Relaxed structures: C2/m Gd3BiO3(100) on Fd-3m Ge(110)

1 cell of Gd3BiO3(100) on 2 of Ge(110), with [010] along [1-10]; the film is strained by +1.7% and −4.0% in the plane and +0.0% along its normal. The learned potential PET-MAD placed the film on the substrate, for up to three pairs of terminations. DFT then relaxed up to 6 Å on each side of the interface, with the rest of the substrate held and the rest of the film rigid, and the same atoms of each slab alone.

The interface (8 Bi, 24 Gd, 44 Ge, 4 H and 24 O atoms), relaxed in r2SCAN+rVV10:
104
Lattice="4.0008 0 0 0 11.316 0 0 0 60.48" pbc="T T F"
H 0.011 1.942 7.891
H 2.002 5.136 7.888
H 0.011 7.6 7.891
H 2.002 10.794 7.888
Ge 0.004 2.852 9.133
Ge 2.004 4.229 9.133
Ge 0.004 8.509 9.133
Ge 2.004 9.887 9.133
Ge 2.004 0.001 11.105
Ge 0.004 1.418 11.104
Ge 2.004 5.659 11.105
Ge 0.004 7.076 11.104
Ge 0.002 2.829 13.107
Ge 2.003 4.246 13.107
Ge 0.002 8.487 13.107
Ge 2.003 9.904 13.107
Ge 2 0 15.108
Ge 0 1.414 15.108
Ge 2 5.658 15.108
Ge 0 7.073 15.108
Ge 0 2.829 17.108
Ge 2 4.244 17.108
Ge 0 8.487 17.108
Ge 2 9.902 17.108
Ge 2 0 19.109
Ge 0 1.414 19.109
Ge 2 5.658 19.109
Ge 0 7.073 19.109
Ge 0 2.829 21.109
Ge 2 4.244 21.109
Ge 0 8.487 21.109
Ge 2 9.902 21.109
Ge 2 0 23.109
Ge 0 1.414 23.109
Ge 2 5.658 23.109
Ge 0 7.073 23.109
Ge 3.999 2.849 25.112
Ge 1.999 4.263 25.125
Ge 3.999 8.456 25.131
Ge 1.999 9.873 25.094
Ge 1.998 0.052 27.012
Ge 3.998 1.444 27.132
Ge 1.997 5.615 27.176
Ge 3.998 7.061 27.171
Ge 1.993 10.02 29.003
Ge 3.993 8.608 29.053
Ge 3.996 2.777 29.203
Ge 1.996 4.374 29.304
Bi 3.988 0.795 31.301
O 1.983 7.235 31.313
Gd 3.983 6.557 31.814
Gd 1.983 9.343 31.844
Gd 1.986 3.354 31.972
O 3.987 4.312 32.415
O 3.984 8.708 32.627
O 1.984 10.082 34.004
O 1.985 3.086 34.285
Gd 1.983 0.85 34.553
Gd 3.985 4.195 34.71
Bi 1.985 6.612 34.82
Gd 3.984 9.211 34.784
O 3.984 0.513 35.493
O 3.985 4.095 36.983
Gd 3.983 6.463 37.634
Bi 1.982 9.24 37.645
Gd 3.984 0.407 37.748
Gd 1.983 3.678 38.008
O 1.982 1.42 38.104
O 1.984 5.773 38.45
O 3.984 7.036 39.839
O 3.985 0.072 40.175
Gd 3.984 9.131 40.273
Gd 1.983 1.085 40.533
Bi 3.986 3.573 40.636
Gd 1.982 6.347 40.653
O 1.984 8.719 41.3
O 1.984 1.065 42.776
Gd 1.983 3.433 43.426
Bi 3.983 6.21 43.438
Gd 1.983 8.693 43.541
Gd 3.983 0.648 43.801
O 3.982 9.706 43.897
O 3.985 2.743 44.243
O 1.984 4.006 45.632
O 1.984 8.358 45.968
Gd 1.983 6.101 46.066
Gd 3.983 9.371 46.326
Bi 1.985 0.543 46.429
Gd 3.983 3.317 46.446
O 3.984 5.689 47.093
O 3.984 9.336 48.563
Gd 3.983 0.5 49.15
Bi 1.983 3.198 49.203
Gd 3.983 5.599 49.31
Gd 1.981 8.957 49.567
O 1.982 6.683 49.787
O 1.984 11.077 49.923
O 3.983 0.993 51.364
O 3.984 5.369 51.705
Gd 3.985 3.1 51.928
Gd 1.982 0.351 52.034
Gd 1.983 6.429 51.995
Bi 3.985 8.907 52.449
O 1.984 2.511 52.71

The strained slab of C2/m Gd3BiO3(100) alone (8 Bi, 24 Gd and 24 O atoms), relaxed in r2SCAN+rVV10:
56
Lattice="4.0008 0 0 0 11.316 0 0 0 34.56" pbc="T T F"
O 1.967 7.24 6.475
Bi 3.967 0.78 6.944
Gd 1.967 9.439 7.19
Gd 1.967 3.197 7.251
Gd 3.968 6.607 7.275
O 3.967 4.311 7.537
O 3.967 8.719 7.899
O 1.967 9.937 9.34
O 1.967 3.028 9.481
Gd 1.968 0.755 9.749
Gd 3.968 4.094 9.943
Bi 1.967 6.521 10.065
Gd 3.967 9.191 10.115
O 3.968 0.366 10.756
O 3.969 4.011 12.224
Gd 3.968 6.379 12.874
Bi 1.967 9.156 12.886
Gd 3.968 0.324 12.989
Gd 1.968 3.594 13.249
O 1.967 1.336 13.345
O 1.969 5.69 13.69
O 3.969 6.953 15.079
O 3.969 11.305 15.416
Gd 3.968 9.047 15.514
Gd 1.967 1.002 15.774
Bi 3.97 3.489 15.877
Gd 1.967 6.264 15.894
O 1.968 8.635 16.541
O 1.969 0.982 18.017
Gd 1.968 3.349 18.667
Bi 3.967 6.127 18.679
Gd 1.968 8.61 18.782
Gd 3.968 0.564 19.042
O 3.967 9.622 19.138
O 3.97 2.66 19.483
O 1.968 3.923 20.872
O 1.969 8.275 21.209
Gd 1.968 6.017 21.307
Gd 3.968 9.288 21.567
Bi 1.97 0.46 21.67
Gd 3.967 3.234 21.687
O 3.969 5.605 22.334
O 3.969 9.253 23.804
Gd 3.968 0.416 24.391
Bi 1.968 3.114 24.444
Gd 3.968 5.516 24.551
Gd 1.966 8.874 24.808
O 1.967 6.599 25.028
O 1.969 10.994 25.164
O 3.968 0.909 26.605
O 3.968 5.285 26.946
Gd 3.969 3.017 27.169
Gd 1.968 6.345 27.236
Gd 1.967 0.268 27.275
Bi 3.969 8.823 27.689
O 1.969 2.427 27.951
